Relaxed surfaces of Hf3B4 (Immm)

Miller indices refer to the conventional cell with roughly a = 3.2 Å, b = 3.5 Å, c = 14.7 Å. A slab's termination, or an adsorbate's site, needn't be the most stable one. Unless it was free, the lattice is the bulk crystal's, which may come from another functional.

A (001) slab (4 B and 3 Hf atoms), relaxed in r2SCAN:
7
Lattice="3.1803 0 0 0 3.4932 0 0 0 20.3597" pbc="T T F"
Hf 1.59 0 7.569
B 0 1.747 8.338
B 1.59 1.747 9.238
Hf 0 0 10.18
B 1.59 1.747 11.122
B 0 1.747 12.021
Hf 1.59 0 12.79

A (001) slab with H added as an adsorbate (16 B, 1 H and 12 Hf atoms), relaxed in r2SCAN with the first 16 atoms held:
29
Lattice="0 6.9865 0 -6.3605 -3.4932 0 0 0 20.3597" pbc="T T F"
Hf -4.77 0 6.319
Hf -1.59 0 6.319
Hf -4.77 3.493 6.319
Hf -1.59 3.493 6.319
B -3.18 -1.747 7.088
B -3.18 1.747 7.088
B 0 1.747 7.088
B 0 5.24 7.088
B -4.77 -1.747 7.988
B -4.77 1.747 7.988
B -1.59 1.747 7.988
B -1.59 5.24 7.988
Hf -3.18 0 8.93
Hf 0 0 8.93
Hf -3.18 3.493 8.93
Hf 0 3.493 8.93
B -4.767 -1.747 9.869
B -4.766 1.747 9.868
B -1.594 1.746 9.869
B -1.594 5.24 9.868
B 0 1.715 10.747
B 0 5.271 10.746
B -3.181 -1.747 10.789
B -3.18 1.747 10.789
Hf -1.587 -0.001 11.521
Hf -4.775 3.492 11.521
Hf -4.858 0 11.588
Hf -1.503 3.494 11.588
H 0 3.495 12.981

A (001) slab with H added as an adsorbate (16 B, 1 H and 12 Hf atoms), relaxed in r2SCAN with the first 16 atoms held:
29
Lattice="0 6.9865 0 -6.3605 -3.4932 0 0 0 20.3597" pbc="T T F"
Hf -4.77 0 6.319
Hf -1.59 0 6.319
Hf -4.77 3.493 6.319
Hf -1.59 3.493 6.319
B -3.18 -1.747 7.088
B -3.18 1.747 7.088
B 0 1.747 7.088
B 0 5.24 7.088
B -4.77 -1.747 7.988
B -4.77 1.747 7.988
B -1.59 1.747 7.988
B -1.59 5.24 7.988
Hf -3.18 0 8.93
Hf 0 0 8.93
Hf -3.18 3.493 8.93
Hf 0 3.493 8.93
B -4.77 -1.745 9.871
B -4.77 1.745 9.871
B -1.59 1.747 9.868
B -1.59 5.24 9.868
B -3.178 -1.743 10.776
B -3.178 1.743 10.776
B -0.002 1.75 10.776
B -0.002 5.236 10.776
Hf -4.77 0 11.522
Hf -1.586 0 11.526
Hf -1.594 3.493 11.526
Hf -4.77 3.493 11.613
H -4.77 3.493 13.528

A (001) slab with N added as an adsorbate (16 B, 12 Hf and 1 N atoms), relaxed in r2SCAN with the first 16 atoms held:
29
Lattice="0 6.9865 0 -6.3605 -3.4932 0 0 0 20.3597" pbc="T T F"
Hf -4.77 0 6.319
Hf -1.59 0 6.319
Hf -4.77 3.493 6.319
Hf -1.59 3.493 6.319
B -3.18 -1.747 7.088
B -3.18 1.747 7.088
B 0 1.747 7.088
B 0 5.24 7.088
B -4.77 -1.747 7.988
B -4.77 1.747 7.988
B -1.59 1.747 7.988
B -1.59 5.24 7.988
Hf -3.18 0 8.93
Hf 0 0 8.93
Hf -3.18 3.493 8.93
Hf 0 3.493 8.93
B -4.787 1.747 9.816
B -1.573 1.747 9.816
B -4.774 -1.747 9.914
B -1.586 5.24 9.914
B -3.18 1.747 10.65
B -6.359 -1.747 10.781
B -3.18 -1.746 10.833
B -0.001 5.24 10.781
Hf -4.72 0.092 11.554
Hf -1.64 0.092 11.554
Hf -4.72 3.402 11.554
Hf -1.64 3.402 11.554
N -3.18 1.747 12.191

A (001) slab with S added as an adsorbate (16 B, 12 Hf and 1 S atoms), relaxed in r2SCAN with the first 16 atoms held:
29
Lattice="0 6.9865 0 -6.3605 -3.4932 0 0 0 20.3597" pbc="T T F"
Hf -4.77 0 6.319
Hf -1.59 0 6.319
Hf -4.77 3.493 6.319
Hf -1.59 3.493 6.319
B -3.18 -1.747 7.088
B -3.18 1.747 7.088
B 0 1.747 7.088
B 0 5.24 7.088
B -4.77 -1.747 7.988
B -4.77 1.747 7.988
B -1.59 1.747 7.988
B -1.59 5.24 7.988
Hf -3.18 0 8.93
Hf 0 0 8.93
Hf -3.18 3.493 8.93
Hf 0 3.493 8.93
B -4.775 -1.747 9.877
B -4.778 1.747 9.863
B -1.582 1.747 9.863
B -1.586 5.24 9.877
B -3.18 1.747 10.661
B -3.18 -1.747 10.804
B -6.356 1.747 10.767
B -0.004 1.747 10.767
Hf -4.781 0.008 11.539
Hf -1.58 0.008 11.539
Hf -4.781 3.485 11.539
Hf -1.58 3.485 11.539
S -3.18 1.747 12.715

A (001) slab with S added as an adsorbate (16 B, 12 Hf and 1 S atoms), relaxed in r2SCAN with the first 16 atoms held:
29
Lattice="0 6.9865 0 -6.3605 -3.4932 0 0 0 20.3597" pbc="T T F"
Hf -4.77 0 6.319
Hf -1.59 0 6.319
Hf -4.77 3.493 6.319
Hf -1.59 3.493 6.319
B -3.18 -1.747 7.088
B -3.18 1.747 7.088
B 0 1.747 7.088
B 0 5.24 7.088
B -4.77 -1.747 7.988
B -4.77 1.747 7.988
B -1.59 1.747 7.988
B -1.59 5.24 7.988
Hf -3.18 0 8.93
Hf 0 0 8.93
Hf -3.18 3.493 8.93
Hf 0 3.493 8.93
B -4.773 -1.745 9.868
B -4.773 1.745 9.868
B -1.588 1.745 9.868
B -1.588 5.241 9.868
B -3.18 -1.718 10.72
B -3.18 1.718 10.72
B 0 1.747 10.8
B 0 5.24 10.8
Hf -4.753 0 11.526
Hf -1.608 0 11.526
Hf -4.686 3.493 11.644
Hf -1.674 3.493 11.644
S -3.18 3.495 13.633

A (001) slab (8 B and 6 Hf atoms), relaxed in RPBE:
14
Lattice="3.2054 0 0 0 3.5239 0 0 0 27.7817" pbc="T T F"
Hf 1.603 0 7.568
B 0 1.762 8.369
B 1.603 1.762 9.288
Hf 0 0 10.21
B 1.603 1.762 11.153
B 0 1.762 12.106
Hf 1.603 0 12.903
Hf 0 1.762 14.879
B 1.603 0 15.675
B 0 0 16.628
Hf 1.603 1.762 17.572
B 0 0 18.493
B 1.603 0 19.413
Hf 0 1.762 20.214

A (001) slab with H added as an adsorbate (32 B, 1 H and 24 Hf atoms), relaxed in RPBE with the first 28 atoms held:
57
Lattice="0 7.0477 0 -6.4109 -3.5239 0 0 0 27.7817" pbc="T T F"
Hf -4.808 0 6.318
Hf -1.603 0 6.318
Hf -4.808 3.524 6.318
Hf -1.603 3.524 6.318
B -3.205 -1.762 7.119
B -3.205 1.762 7.119
B 0 1.762 7.119
B 0 5.286 7.119
B -4.808 -1.762 8.038
B -4.808 1.762 8.038
B -1.603 1.762 8.038
B -1.603 5.286 8.038
Hf -3.205 0 8.96
Hf 0 0 8.96
Hf -3.205 3.524 8.96
Hf 0 3.524 8.96
B -4.808 -1.762 9.903
B -4.808 1.762 9.903
B -1.603 1.762 9.903
B -1.603 5.286 9.903
B -3.205 -1.762 10.856
B -3.205 1.762 10.856
B 0 1.762 10.856
B 0 5.286 10.856
Hf -4.808 0 11.653
Hf -1.603 0 11.653
Hf -4.808 3.524 11.653
Hf -1.603 3.524 11.653
Hf -3.207 -1.762 13.623
Hf -6.41 1.762 13.623
Hf -3.206 1.762 13.625
Hf 0 1.762 13.624
B -4.808 0 14.431
B -1.603 0.002 14.425
B -4.808 3.524 14.431
B -1.603 3.522 14.425
B -6.406 -0.001 15.382
B -3.21 0.002 15.382
B -6.406 3.525 15.382
B -3.21 3.522 15.382
Hf -4.809 -1.762 16.326
Hf -4.807 1.762 16.326
Hf -1.603 1.762 16.324
Hf -1.603 5.286 16.309
B -6.409 0.001 17.244
B -3.208 -0.001 17.243
B -6.409 3.523 17.244
B -3.208 3.525 17.244
B -1.603 -0.031 18.138
B -1.603 3.555 18.138
B -4.808 0 18.183
B -4.809 3.524 18.183
Hf -3.202 5.286 18.949
Hf -0.004 5.286 18.949
Hf -3.119 1.762 19.012
Hf -0.086 1.762 19.012
H -1.603 1.763 20.409

A (001) slab with H added as an adsorbate (32 B, 1 H and 24 Hf atoms), relaxed in RPBE with the first 28 atoms held:
57
Lattice="0 7.0477 0 -6.4109 -3.5239 0 0 0 27.7817" pbc="T T F"
Hf -4.808 0 6.318
Hf -1.603 0 6.318
Hf -4.808 3.524 6.318
Hf -1.603 3.524 6.318
B -3.205 -1.762 7.119
B -3.205 1.762 7.119
B 0 1.762 7.119
B 0 5.286 7.119
B -4.808 -1.762 8.038
B -4.808 1.762 8.038
B -1.603 1.762 8.038
B -1.603 5.286 8.038
Hf -3.205 0 8.96
Hf 0 0 8.96
Hf -3.205 3.524 8.96
Hf 0 3.524 8.96
B -4.808 -1.762 9.903
B -4.808 1.762 9.903
B -1.603 1.762 9.903
B -1.603 5.286 9.903
B -3.205 -1.762 10.856
B -3.205 1.762 10.856
B 0 1.762 10.856
B 0 5.286 10.856
Hf -4.808 0 11.653
Hf -1.603 0 11.653
Hf -4.808 3.524 11.653
Hf -1.603 3.524 11.653
Hf -3.205 -1.762 13.626
Hf -3.206 1.762 13.626
Hf 0 1.762 13.625
Hf 0 5.286 13.625
B -4.809 -0.002 14.426
B -1.602 0.002 14.426
B -4.809 3.526 14.426
B -1.602 3.522 14.426
B -3.205 0 15.377
B 0 0.003 15.381
B -3.205 3.524 15.377
B 0 3.521 15.381
Hf -4.806 -1.762 16.324
Hf -4.812 1.762 16.318
Hf -1.605 1.762 16.324
Hf -1.599 5.286 16.318
B -3.205 0 17.24
B -3.205 3.524 17.24
B 0 3.527 17.246
B 0 7.044 17.246
B -4.804 0.003 18.167
B -1.607 -0.003 18.167
B -4.804 3.521 18.167
B -1.607 3.527 18.167
Hf -3.21 -1.762 18.947
Hf -3.201 1.762 18.947
Hf 0 5.286 18.95
Hf 0 1.762 19.035
H 0 1.762 20.972

A (001) slab with N added as an adsorbate (32 B, 24 Hf and 1 N atoms), relaxed in RPBE with the first 28 atoms held:
57
Lattice="0 7.0477 0 -6.4109 -3.5239 0 0 0 27.7817" pbc="T T F"
Hf -4.808 0 6.318
Hf -1.603 0 6.318
Hf -4.808 3.524 6.318
Hf -1.603 3.524 6.318
B -3.205 -1.762 7.119
B -3.205 1.762 7.119
B 0 1.762 7.119
B 0 5.286 7.119
B -4.808 -1.762 8.038
B -4.808 1.762 8.038
B -1.603 1.762 8.038
B -1.603 5.286 8.038
Hf -3.205 0 8.96
Hf 0 0 8.96
Hf -3.205 3.524 8.96
Hf 0 3.524 8.96
B -4.808 -1.762 9.903
B -4.808 1.762 9.903
B -1.603 1.762 9.903
B -1.603 5.286 9.903
B -3.205 -1.762 10.856
B -3.205 1.762 10.856
B 0 1.762 10.856
B 0 5.286 10.856
Hf -4.808 0 11.653
Hf -1.603 0 11.653
Hf -4.808 3.524 11.653
Hf -1.603 3.524 11.653
Hf -6.41 -1.759 13.622
Hf -6.41 1.759 13.622
Hf -3.206 1.765 13.622
Hf -3.206 5.283 13.622
B -4.808 0 14.435
B -1.603 0 14.413
B -4.808 3.524 14.435
B -1.603 3.524 14.435
B -6.409 0 15.393
B -3.208 0 15.374
B -6.409 3.524 15.374
B -3.207 3.524 15.393
Hf -4.808 -1.762 16.329
Hf -4.808 1.762 16.329
Hf -1.603 1.776 16.318
Hf -1.603 5.272 16.318
B -3.218 0 17.194
B -6.398 3.524 17.194
B -6.406 0 17.289
B -3.21 3.524 17.289
B -1.603 0 18.043
B -4.81 0 18.178
B -4.806 3.524 18.178
B -1.603 3.524 18.228
Hf -3.155 -1.664 18.982
Hf -3.155 1.664 18.982
Hf -0.051 1.664 18.982
Hf -0.051 5.384 18.982
N -1.603 0 19.616

A (001) slab with S added as an adsorbate (32 B, 24 Hf and 1 S atoms), relaxed in RPBE with the first 28 atoms held:
57
Lattice="0 7.0477 0 -6.4109 -3.5239 0 0 0 27.7817" pbc="T T F"
Hf -4.808 0 6.318
Hf -1.603 0 6.318
Hf -4.808 3.524 6.318
Hf -1.603 3.524 6.318
B -3.205 -1.762 7.119
B -3.205 1.762 7.119
B 0 1.762 7.119
B 0 5.286 7.119
B -4.808 -1.762 8.038
B -4.808 1.762 8.038
B -1.603 1.762 8.038
B -1.603 5.286 8.038
Hf -3.205 0 8.96
Hf 0 0 8.96
Hf -3.205 3.524 8.96
Hf 0 3.524 8.96
B -4.808 -1.762 9.903
B -4.808 1.762 9.903
B -1.603 1.762 9.903
B -1.603 5.286 9.903
B -3.205 -1.762 10.856
B -3.205 1.762 10.856
B 0 1.762 10.856
B 0 5.286 10.856
Hf -4.808 0 11.653
Hf -1.603 0 11.653
Hf -4.808 3.524 11.653
Hf -1.603 3.524 11.653
Hf -3.205 1.763 13.626
Hf -0.001 1.763 13.626
Hf -3.205 5.285 13.626
Hf -0.001 5.285 13.626
B -4.81 0 14.43
B -1.603 0 14.421
B -4.807 3.524 14.43
B -1.603 3.524 14.425
B -3.202 0 15.374
B -0.003 0 15.374
B -3.203 3.524 15.377
B -0.002 3.524 15.377
Hf -4.808 -1.762 16.315
Hf -4.808 1.762 16.315
Hf -1.603 1.772 16.327
Hf -1.603 5.276 16.327
B -6.406 0 17.246
B -3.212 0 17.231
B -6.404 3.524 17.231
B -3.21 3.524 17.246
B -1.603 0 18.057
B -4.808 0 18.154
B -4.808 3.524 18.154
B -1.603 3.524 18.198
Hf -6.396 -1.767 18.965
Hf -3.22 -1.757 18.965
Hf -6.396 1.767 18.965
Hf -3.22 1.757 18.965
S -1.603 0 20.137

A (001) slab with S added as an adsorbate (32 B, 24 Hf and 1 S atoms), relaxed in RPBE with the first 28 atoms held:
57
Lattice="0 7.0477 0 -6.4109 -3.5239 0 0 0 27.7817" pbc="T T F"
Hf -4.808 0 6.318
Hf -1.603 0 6.318
Hf -4.808 3.524 6.318
Hf -1.603 3.524 6.318
B -3.205 -1.762 7.119
B -3.205 1.762 7.119
B 0 1.762 7.119
B 0 5.286 7.119
B -4.808 -1.762 8.038
B -4.808 1.762 8.038
B -1.603 1.762 8.038
B -1.603 5.286 8.038
Hf -3.205 0 8.96
Hf 0 0 8.96
Hf -3.205 3.524 8.96
Hf 0 3.524 8.96
B -4.808 -1.762 9.903
B -4.808 1.762 9.903
B -1.603 1.762 9.903
B -1.603 5.286 9.903
B -3.205 -1.762 10.856
B -3.205 1.762 10.856
B 0 1.762 10.856
B 0 5.286 10.856
Hf -4.808 0 11.653
Hf -1.603 0 11.653
Hf -4.808 3.524 11.653
Hf -1.603 3.524 11.653
Hf -6.41 -1.762 13.62
Hf -3.207 -1.762 13.626
Hf -6.409 1.762 13.625
Hf -3.207 1.762 13.62
B -4.808 0 14.434
B -1.603 -0.003 14.429
B -4.808 3.523 14.434
B -1.603 3.526 14.429
B -6.402 0.002 15.385
B -3.215 -0.003 15.385
B -6.402 3.521 15.385
B -3.214 3.525 15.385
Hf -4.806 -1.762 16.34
Hf -4.81 1.761 16.34
Hf -1.603 1.762 16.308
Hf -1.603 5.285 16.327
B -6.41 -3.523 17.249
B -6.41 -0.002 17.249
B -3.207 0.001 17.249
B -3.207 3.522 17.249
B -1.603 0.028 18.12
B -1.603 3.495 18.12
B -4.808 0 18.207
B -4.808 3.523 18.207
Hf -3.183 1.761 18.949
Hf -0.022 1.761 18.949
Hf -3.119 5.286 19.072
Hf -0.087 5.286 19.072
S -1.603 5.289 21.09
